Relaxed point defects in Al2Ga2C3 (R-3m)

Each is one defect in a periodic cell, named by the atoms that it adds and removes. Nearby atoms may have rearranged, and its site needn't be the most stable one. Unless it was free, the lattice is the bulk crystal's, which may come from another functional.

One interstitial C atom (Al18C28Ga18, charge -1, atomic moments summing to 0.6 μB), loosely relaxed in r2SCAN:
64
Lattice="-1.6716 4.8255 -8.6301 -3.3432 3.8604 8.6301 5.0148 8.6859 0" pbc="T T T"
C -0.047 5.757 -5.676
C 3.306 11.543 -5.686
C 1.576 8.678 -5.602
Ga -1.717 4.793 -5.346
Ga -0.082 7.685 -5.288
Ga 1.604 10.625 -5.243
Ga 1.686 8.649 -3.362
Ga -0.008 5.795 -3.256
Ga -1.686 8.722 -3.252
Ga 3.371 11.59 -3.313
Ga 1.684 14.508 -3.313
C 1.713 10.596 -3.002
C -0.005 13.57 -3.012
C -1.678 4.832 -2.925
C -0.015 7.732 -2.915
C -3.36 7.751 -2.928
Ga 0.028 11.607 -2.919
C -1.662 10.633 -2.783
Al 1.833 10.588 -1.062
Al 0.043 13.659 -1.074
Al -0.024 1.94 -0.977
Al 1.658 4.801 -0.991
Al -1.626 4.853 -1.001
Al -3.35 7.695 -0.979
Al -0.031 7.732 -0.989
Al 3.317 7.704 -0.944
Al -1.821 10.544 -0.839
C 0.463 11.85 -0.458
C -1.595 2.886 -0.001
C 1.541 2.877 0.029
C -0.014 5.787 0.001
C -3.319 5.86 0.007
C -1.75 8.587 0.022
C 1.63 8.701 0.016
C 4.975 8.662 0.029
C -1.684 14.434 0.011
C -0.517 11.285 0.485
Al 1.766 12.589 0.867
Al -0.03 3.823 1.007
Al 1.644 6.744 0.973
Al -1.719 6.752 1.008
Al -3.443 9.596 1.03
Al 3.303 9.648 1.019
Al -0.022 15.402 1.018
Al -0.098 9.476 1.099
Al -1.887 12.547 1.089
C 1.608 12.5 2.811
C 1.637 6.73 2.879
C 3.298 9.627 2.943
Ga -0.082 11.527 2.948
C -0.064 3.848 2.957
C -1.709 6.696 2.958
C -0.05 9.564 3.037
Ga -1.74 2.884 3.285
Ga -3.382 5.725 3.282
Ga 0.007 5.788 3.301
Ga -1.739 8.625 3.34
Ga 1.649 8.615 3.394
Ga -0.033 9.694 5.261
Ga -1.658 6.739 5.375
Ga 1.611 12.519 5.361
C -3.334 5.774 5.703
C -1.68 8.682 5.716
C -0.02 11.579 5.78

One interstitial Ga atom (Al18C27Ga19, charge +3), loosely relaxed in r2SCAN:
64
Lattice="-1.6716 4.8255 -8.6301 -3.3432 3.8604 8.6301 5.0148 8.6859 0" pbc="T T T"
C 0.03 5.801 -5.73
C 1.666 8.625 -5.732
C 3.345 11.557 -5.701
Ga -1.693 4.806 -5.348
Ga 1.661 10.627 -5.311
Ga -0.174 7.82 -5.1
Ga -0.008 11.584 -3.285
Ga 3.362 11.599 -3.321
Ga 1.69 14.493 -3.322
Ga -0.007 5.792 -3.195
Ga -1.714 8.732 -3.145
Ga 1.68 8.714 -3.141
C -1.664 4.837 -2.955
C -0.001 7.741 -2.958
C 1.686 10.645 -2.977
C 0.023 13.521 -2.978
C -3.332 7.716 -2.915
C -1.648 10.637 -2.876
Al -0.052 1.973 -0.991
Al -1.683 4.818 -0.999
Al 1.639 4.822 -1.008
Al -3.334 7.653 -0.993
Al -0.017 7.69 -1.009
Al 3.36 7.731 -0.966
Al 1.705 10.682 -1.03
Al 0.072 13.505 -1.032
Al -1.647 10.63 -0.93
C 1.66 2.909 -0.015
C 0.002 5.792 -0.044
C -1.666 8.673 -0.014
C 1.69 8.674 -0.044
C 4.99 8.671 -0.015
C 0.027 11.596 -0.023
C 3.334 11.586 -0.013
C 1.671 14.465 -0.013
Al -3.478 9.575 0.899
Al 0.145 9.582 0.909
Al -1.661 12.705 0.913
Al 0 3.865 0.987
Al 1.648 6.742 0.985
Al -1.668 6.755 0.986
Al 3.327 9.674 0.996
Al 1.659 12.541 1.003
Al 0.011 15.417 0.995
Ga -1.686 10.599 2.347
C -0.056 3.876 2.903
C -1.68 6.687 2.902
C 1.645 6.733 2.921
C -0.049 9.663 2.895
C 3.33 9.653 2.931
C 1.696 12.553 2.926
Ga -1.679 2.903 3.309
Ga -3.334 5.77 3.31
Ga -0.021 5.772 3.307
Ga 1.68 8.662 3.319
Ga -1.666 8.475 3.528
Ga 0.151 11.659 3.552
Ga -1.658 6.707 5.487
Ga 0.023 9.654 5.491
Ga 1.728 12.586 5.469
C -3.346 5.814 5.715
C -1.66 8.686 5.673
C 0.023 11.602 5.704
C -0.001 9.671 8.587

One interstitial Ga atom (Al18C27Ga19, charge +1), loosely relaxed in r2SCAN:
64
Lattice="-1.6716 4.8255 -8.6301 -3.3432 3.8604 8.6301 5.0148 8.6859 0" pbc="T T T"
C 0.019 5.794 -5.726
C 1.657 8.66 -5.734
C 3.338 11.558 -5.719
Ga -1.684 4.812 -5.403
Ga 1.652 10.616 -5.325
Ga -0.135 7.803 -5.143
Ga -0.025 5.781 -3.256
Ga 3.353 11.603 -3.339
Ga 1.691 14.487 -3.344
Ga -1.708 8.735 -3.166
Ga 1.677 8.716 -3.163
Ga -0.008 11.583 -3.248
C 0 7.734 -2.981
C 1.688 10.639 -2.976
C 0.025 13.523 -2.98
C -1.677 4.83 -2.924
C -3.338 7.717 -2.94
C -1.65 10.638 -2.837
Al -0.053 1.998 -1.007
Al -1.691 4.815 -0.977
Al 1.611 4.818 -1.031
Al -3.307 7.642 -1.01
Al -0.042 7.668 -1.034
Al 3.363 7.735 -0.98
Al 1.704 10.703 -1.037
Al 0.092 13.506 -1.043
Al -1.653 10.629 -0.864
C 1.584 2.95 -0.101
C -1.668 8.576 -0.108
C 1.687 8.69 -0.064
C 0.075 11.635 -0.09
C -3.343 5.792 -0.002
C 0.011 5.797 -0.032
C 4.995 8.682 -0.024
C 3.338 11.588 -0.003
Al -3.426 9.601 0.876
Al 0.095 9.574 0.894
Al -1.677 12.675 0.891
Al 0.021 3.866 0.974
Al 1.646 6.745 0.958
Al -1.662 6.774 0.974
Al 3.327 9.673 0.971
Al 1.645 12.539 0.983
Al 0.012 15.423 0.97
Ga -1.67 10.614 2.149
C -0.049 3.87 2.902
C -1.682 6.697 2.903
C 1.647 6.738 2.895
C -0.033 9.645 2.903
C 3.328 9.649 2.913
C 1.683 12.547 2.905
Ga -1.684 2.903 3.284
Ga -3.339 5.768 3.287
Ga -0.013 5.777 3.282
Ga 1.665 8.665 3.308
Ga -1.663 8.519 3.486
Ga 0.112 11.643 3.506
Ga 1.715 12.579 5.441
Ga -1.655 6.711 5.468
Ga 0.024 9.649 5.462
C -3.352 5.809 5.691
C -1.666 8.69 5.651
C 0.017 11.598 5.686
C 0.008 9.669 8.561

One interstitial Ga atom (Al18C27Ga19, charge +2, atomic moments summing to 0.5 μB), loosely relaxed in r2SCAN:
64
Lattice="-1.6716 4.8255 -8.6301 -3.3432 3.8604 8.6301 5.0148 8.6859 0" pbc="T T T"
C 0.026 5.797 -5.72
C 1.663 8.647 -5.719
C 3.344 11.559 -5.7
Ga -1.685 4.811 -5.358
Ga 1.66 10.621 -5.309
Ga -0.151 7.812 -5.113
Ga -0.006 11.584 -3.266
Ga 3.359 11.599 -3.319
Ga 1.691 14.488 -3.321
Ga -0.013 5.787 -3.215
Ga -1.71 8.73 -3.145
Ga 1.68 8.716 -3.147
C 0.001 7.738 -2.96
C 1.687 10.642 -2.966
C 0.025 13.521 -2.967
C -1.668 4.833 -2.93
C -3.334 7.715 -2.917
C -1.649 10.636 -2.853
Al -0.051 1.984 -0.988
Al -1.686 4.817 -0.978
Al 1.629 4.82 -1.01
Al -3.321 7.648 -0.99
Al -0.027 7.682 -1.011
Al 3.36 7.731 -0.963
Al 1.703 10.691 -1.025
Al 0.08 13.502 -1.027
Al -1.649 10.629 -0.896
C -1.667 8.624 -0.054
C 1.623 2.929 -0.05
C 0.008 5.795 -0.028
C 1.686 8.682 -0.042
C 4.994 8.675 -0.011
C 0.051 11.613 -0.045
C 3.335 11.586 -0.001
C 1.671 14.469 0.001
Al -3.447 9.589 0.897
Al 0.114 9.586 0.912
Al -1.668 12.681 0.914
Al 0.01 3.864 0.988
Al 1.649 6.744 0.985
Al -1.665 6.764 0.989
Al 3.327 9.672 0.994
Al 1.654 12.539 1.005
Al 0.011 15.419 0.993
Ga -1.676 10.609 2.263
C -0.051 3.871 2.911
C -1.68 6.693 2.911
C 1.647 6.735 2.922
C -0.037 9.653 2.912
C 3.331 9.65 2.932
C 1.691 12.549 2.927
Ga -1.68 2.902 3.307
Ga -3.335 5.769 3.308
Ga -0.018 5.773 3.308
Ga 1.673 8.666 3.321
Ga -1.662 8.498 3.515
Ga 0.132 11.651 3.54
Ga -1.657 6.71 5.488
Ga 0.025 9.651 5.482
Ga 1.722 12.582 5.465
C -3.348 5.811 5.714
C -1.661 8.688 5.671
C 0.021 11.599 5.705
C 0.003 9.666 8.586

One interstitial Al atom (Al19C27Ga18, charge +3), loosely relaxed in r2SCAN:
64
Lattice="-1.6716 4.8255 -8.6301 -3.3432 3.8604 8.6301 5.0148 8.6859 0" pbc="T T T"
C 0.048 5.796 -5.782
C 1.665 8.581 -5.777
C 3.341 11.538 -5.721
Ga -1.676 4.797 -5.376
Ga 1.658 10.584 -5.343
Ga -0.167 7.793 -5.129
Ga 3.356 11.579 -3.356
Ga 1.687 14.472 -3.361
Ga -0.007 11.566 -3.326
Ga -0.011 5.773 -3.196
Ga -1.715 8.714 -3.18
Ga 1.68 8.696 -3.149
C -1.667 4.817 -2.978
C -0.002 7.723 -2.98
C 1.682 10.625 -2.996
C 0.021 13.502 -2.999
C -3.332 7.696 -2.94
C -1.648 10.619 -2.901
Al 1.705 10.663 -1.052
Al 0.076 13.485 -1.055
Al -0.053 1.951 -1.018
Al -1.687 4.797 -1.023
Al 1.634 4.8 -1.029
Al -3.338 7.632 -1.021
Al -0.022 7.674 -1.03
Al 3.363 7.714 -0.992
Al -1.646 10.615 -0.959
C 0 5.774 -0.062
C 1.694 8.656 -0.069
C -1.665 8.663 -0.024
C 0.022 11.575 -0.036
C 3.334 11.567 -0.033
C 1.67 14.447 -0.034
Al -3.483 9.55 0.865
Al 0.149 9.558 0.878
Al -1.66 12.691 0.883
Al -0.002 3.845 0.971
Al -1.671 6.735 0.969
Al 1.651 6.728 0.966
Al 3.325 9.656 0.98
Al 1.66 12.521 0.984
Al 0.005 15.398 0.975
Al -1.688 10.582 2.341
C -0.071 9.662 2.847
C -0.053 3.856 2.889
C -1.683 6.677 2.887
C 1.645 6.718 2.902
C 3.329 9.634 2.914
C 1.692 12.534 2.907
Ga -1.681 2.885 3.282
Ga -3.338 5.753 3.282
Ga -0.022 5.756 3.278
Ga 1.656 8.658 3.292
Ga -1.668 8.472 3.499
Ga 0.14 11.634 3.516
Ga 1.727 12.567 5.429
Ga -1.66 6.685 5.457
Ga 0.021 9.634 5.495
C -1.663 8.666 5.649
C -3.35 5.796 5.69
C 0.022 11.582 5.675
C -1.677 6.748 8.605
C -0.002 9.655 8.561
C 1.644 12.511 8.59

One interstitial Al atom (Al19C27Ga18, charge +2, atomic moments summing to 0.3 μB), loosely relaxed in r2SCAN:
64
Lattice="-1.6716 4.8255 -8.6301 -3.3432 3.8604 8.6301 5.0148 8.6859 0" pbc="T T T"
C 0.046 5.792 -5.777
C 1.664 8.599 -5.771
C 3.341 11.539 -5.721
Ga -1.67 4.801 -5.393
Ga 1.657 10.578 -5.344
Ga -0.155 7.794 -5.135
Ga 3.353 11.58 -3.358
Ga 1.688 14.467 -3.361
Ga -0.005 11.566 -3.304
Ga -0.016 5.768 -3.213
Ga -1.714 8.714 -3.167
Ga 1.679 8.699 -3.146
C -1.671 4.814 -2.959
C -0.001 7.72 -2.984
C 1.685 10.623 -2.989
C 0.023 13.501 -2.991
C -3.336 7.694 -2.942
C -1.647 10.619 -2.874
Al 0.087 13.48 -1.05
Al -0.055 1.967 -1.014
Al -1.691 4.797 -1.004
Al 1.623 4.797 -1.028
Al -3.322 7.625 -1.016
Al -0.034 7.664 -1.031
Al 3.363 7.717 -0.986
Al 1.704 10.681 -1.048
Al -1.651 10.61 -0.917
C 1.626 2.907 -0.068
C -1.67 8.61 -0.073
C 1.685 8.666 -0.068
C 0.047 11.592 -0.063
C 0.007 5.778 -0.049
C 3.336 11.57 -0.021
C 1.671 14.451 -0.02
Al -3.44 9.574 0.851
Al 0.102 9.573 0.87
Al -1.668 12.65 0.873
Al 0.008 3.847 0.967
Al -1.667 6.745 0.966
Al 1.647 6.726 0.963
Al 3.325 9.655 0.972
Al 1.655 12.521 0.98
Al 0.009 15.399 0.971
Al -1.679 10.588 2.316
C -0.051 3.854 2.891
C -1.682 6.676 2.889
C 1.646 6.719 2.902
C 3.329 9.633 2.91
C -0.061 9.652 2.859
C 1.689 12.532 2.902
Ga -1.682 2.886 3.281
Ga -3.337 5.751 3.28
Ga -0.019 5.756 3.282
Ga 1.651 8.66 3.289
Ga -1.663 8.478 3.495
Ga 0.134 11.633 3.513
Ga 1.723 12.564 5.435
Ga -1.659 6.686 5.467
Ga 0.025 9.631 5.49
C -1.663 8.667 5.648
C -3.353 5.793 5.689
C 0.02 11.58 5.677
C 0.002 9.647 8.559
C 1.649 12.517 8.596

C in place of one Ga atom (Al18C28Ga17, charge +1), loosely relaxed in r2SCAN:
63
Lattice="-1.6716 4.8255 -8.6301 -3.3432 3.8604 8.6301 5.0148 8.6859 0" pbc="T T T"
C -0.005 7.708 -8.623
C -1.675 4.814 -5.658
C -0.363 5.571 -5.721
C 1.65 8.678 -5.697
C 3.323 11.985 -5.711
C 2.017 14.243 -5.715
Ga -0.072 7.653 -5.31
Ga 1.675 10.7 -5.307
Ga -1.659 8.71 -3.287
Ga 1.681 8.698 -3.315
Ga -0.001 11.586 -3.267
Ga -0.057 5.766 -3.217
Ga 3.349 11.676 -3.243
Ga 1.751 14.446 -3.235
C -3.327 7.719 -2.977
C 0.015 7.723 -2.952
C 1.698 10.638 -2.963
C 0.027 13.532 -2.964
C -1.66 10.63 -2.905
C -1.659 4.838 -2.747
Al -0.008 1.942 -1.037
Al 1.662 4.84 -1.003
Al -3.334 7.707 -1.036
Al 0.007 7.707 -1
Al 3.34 7.718 -1.031
Al -1.666 10.617 -0.975
Al 1.689 10.621 -1.008
Al 0.014 13.521 -1.008
Al -1.665 4.828 -0.864
C 0.016 5.801 0.028
C -1.684 8.688 0.008
C 1.684 8.694 0.001
C 0.006 11.584 -0.007
C 3.345 11.552 0.045
C -1.659 14.483 0
C 1.649 14.494 0.045
Al -3.403 9.616 0.934
Al 3.391 9.625 0.948
Al -0.001 15.496 0.947
Al 0.025 3.844 1.013
Al -1.675 6.787 1.013
Al 1.667 6.754 0.995
Al 0.01 9.646 0.991
Al 1.641 12.526 1.013
Al -1.673 12.558 0.989
C -0.009 3.86 2.938
C -1.67 6.738 2.937
C 1.653 6.738 2.923
C -0.011 9.623 2.936
C 1.661 12.533 2.948
Ga -1.615 2.83 3.315
Ga -0.003 5.783 3.291
Ga -3.365 5.863 3.316
Ga -1.763 8.648 3.32
Ga 1.756 8.639 3.325
Ga -0.016 11.565 3.296
Ga -1.651 6.761 5.343
Ga 0.011 9.661 5.312
Ga 1.678 12.556 5.313
C -3.345 5.816 5.651
C -1.672 8.707 5.673
C 0.009 11.592 5.674
C 1.674 12.549 8.546

C in place of one Al atom (Al17C28Ga18, charge +1), loosely relaxed in r2SCAN:
63
Lattice="-1.6716 4.8255 -8.6301 -3.3432 3.8604 8.6301 5.0148 8.6859 0" pbc="T T T"
C 3.304 13.486 -8.564
C 0.013 5.791 -5.657
C 1.668 8.684 -5.696
C 3.315 11.581 -5.565
Ga -1.658 4.824 -5.534
Ga -0.032 7.777 -5.438
Ga 1.628 10.601 -5.275
Ga 0.189 5.904 -3.449
Ga -1.669 8.696 -3.262
Ga 1.71 8.715 -3.289
Ga 3.37 11.588 -3.276
Ga 1.691 14.502 -3.277
Ga -0.006 11.582 -3.191
C -3.32 7.732 -2.901
C 0.027 7.777 -2.932
C -1.672 10.624 -2.945
C 1.691 10.665 -2.894
C 0.049 13.512 -2.895
C -1.536 4.907 -2.563
C -1.005 5.214 -1.414
Al -0.095 1.882 -0.953
Al 1.711 4.76 -0.994
Al -3.43 7.659 -0.955
Al 3.358 7.728 -0.994
Al -0.035 7.791 -0.994
Al -1.696 10.602 -0.998
Al 1.705 10.626 -0.942
Al 0.028 13.531 -0.942
C -0.277 5.627 -0.312
C 1.645 2.874 0.004
C 3.271 5.786 0.017
C 1.634 8.628 0.018
C -1.702 8.674 0.003
C -0.039 11.557 -0.009
C 3.293 11.363 0.123
C 1.46 14.541 0.122
Al -0.18 3.772 0.893
Al -1.841 6.641 0.896
Al 1.749 12.588 0.92
Al 1.851 6.862 1.035
Al -3.343 9.65 0.978
Al -0.019 9.664 0.998
Al -1.672 12.524 0.996
Al 3.298 9.61 1.079
Al -0.058 15.421 1.076
C -0.039 3.857 2.838
C -1.692 6.71 2.84
C 1.641 6.731 2.917
C 0.005 9.635 2.935
C 1.656 12.527 2.899
C 3.342 9.616 3.07
Ga -1.633 8.619 3.192
Ga -1.69 2.897 3.27
Ga -3.348 5.759 3.268
Ga -0.027 5.768 3.259
Ga -0.001 11.572 3.253
Ga 1.646 8.645 3.359
Ga 0.041 9.677 5.34
Ga 1.689 12.56 5.321
Ga -1.669 6.761 5.368
C -3.327 5.81 5.733
C -1.613 8.691 5.698
C 0.028 11.603 5.71

Ga in place of one C atom (Al18C26Ga19, charge -1), relaxed in r2SCAN:
63
Lattice="-1.6716 4.8255 -8.6301 -3.3432 3.8604 8.6301 5.0148 8.6859 0" pbc="T T T"
Ga -1.681 4.811 -5.724
C 0.016 5.791 -5.672
C 1.663 8.66 -5.711
C 3.337 11.523 -5.663
Ga -0.01 7.721 -5.33
Ga 1.653 10.589 -5.342
Ga 3.34 11.651 -3.384
Ga 1.722 14.45 -3.382
Ga -0.02 5.784 -3.345
Ga -1.648 8.698 -3.29
Ga 1.668 8.705 -3.297
Ga 0.015 11.596 -3.294
C -3.304 7.709 -2.969
C -1.653 4.846 -2.872
C 0.017 7.726 -2.922
C -1.657 10.632 -2.939
C 1.693 10.637 -2.943
C 0.021 13.53 -2.945
Al -0.015 2.136 -1.025
Al -1.683 4.817 -0.964
Al 1.688 4.817 -0.981
Al -3.176 7.602 -1.026
Al 3.177 7.625 -1.009
Al 0.001 7.737 -0.982
Al -1.64 10.633 -1.011
Al 1.668 10.633 -1.019
Al 0.012 13.498 -1.021
Ga 0 -0.001 -0.001
C -1.702 2.951 0.001
C 1.7 2.963 -0.002
C 0.005 5.793 0.024
C -1.596 8.677 -0.001
C 1.597 8.695 0
C -0.004 11.579 -0.025
C -1.699 14.408 0.001
C 1.702 14.421 -0.002
Al -0.012 3.874 1.02
Al -1.667 6.74 1.018
Al 1.642 6.738 1.01
Al -0.001 9.635 0.98
Al -3.177 9.748 1.007
Al 3.175 9.769 1.025
Al -1.687 12.554 0.98
Al 1.684 12.555 0.962
Al 0.015 15.236 1.024
C -0.021 3.842 2.944
C -1.692 6.735 2.942
C 1.657 6.74 2.938
C -0.017 9.646 2.921
C 1.653 12.526 2.87
C 3.304 9.663 2.968
Ga -0.014 5.776 3.293
Ga -1.668 8.667 3.295
Ga 1.648 8.673 3.289
Ga 0.021 11.588 3.344
Ga -1.722 2.921 3.38
Ga -3.339 5.72 3.383
Ga -1.652 6.783 5.341
Ga 0.01 9.651 5.328
C -3.337 5.849 5.661
C -1.662 8.712 5.71
C -0.016 11.581 5.67
Ga 1.682 12.561 5.723

Al in place of one C atom (Al19C26Ga18, charge -1), loosely relaxed in r2SCAN:
63
Lattice="-1.6716 4.8255 -8.6301 -3.3432 3.8604 8.6301 5.0148 8.6859 0" pbc="T T T"
Ga -1.68 4.812 -5.802
C 0.019 5.793 -5.663
C 1.662 8.659 -5.713
C 3.337 11.521 -5.656
Ga -0.011 7.722 -5.326
Ga 1.651 10.589 -5.342
Ga -0.022 5.782 -3.354
Ga 3.34 11.658 -3.397
Ga 1.728 14.445 -3.395
Ga -1.648 8.699 -3.29
Ga 1.666 8.707 -3.3
Ga 0.015 11.596 -3.295
C -3.303 7.706 -2.976
C 0.023 13.53 -2.951
C -1.651 4.847 -2.865
C 0.017 7.725 -2.92
C -1.656 10.632 -2.941
C 1.693 10.639 -2.948
Al -0.019 2.166 -1.034
Al -1.684 4.816 -0.96
Al 1.689 4.815 -0.978
Al -3.15 7.581 -1.036
Al 3.152 7.612 -1.017
Al 0.001 7.739 -0.979
Al -1.639 10.634 -1.016
Al 1.669 10.633 -1.027
Al 0.011 13.499 -1.029
C -1.704 2.957 0.002
C 1.7 2.971 -0.001
C 0.004 5.793 0.026
Al -5.013 8.685 -0.002
C -1.589 8.674 0
C 1.59 8.698 -0.001
C -0.004 11.579 -0.027
C -1.699 14.4 0
C 1.706 14.414 -0.003
Al -0.011 3.873 1.028
Al -1.667 6.741 1.026
Al 1.641 6.737 1.015
Al 0 9.633 0.978
Al -3.153 9.762 1.015
Al 3.15 9.788 1.035
Al -1.689 12.555 0.977
Al 1.685 12.556 0.958
Al 0.02 15.204 1.033
C -0.023 3.842 2.95
C -1.693 6.734 2.948
C 1.656 6.74 2.94
C -0.017 9.647 2.919
C 1.651 12.525 2.863
C 3.303 9.666 2.974
Ga -0.015 5.776 3.294
Ga -1.666 8.666 3.297
Ga 1.648 8.673 3.289
Ga -1.728 2.927 3.393
Ga -3.339 5.714 3.396
Ga 0.023 11.591 3.355
Ga -1.651 6.783 5.341
Ga 0.011 9.649 5.325
C -3.337 5.851 5.655
C -1.662 8.713 5.713
C -0.019 11.579 5.661
Ga 1.681 12.559 5.802
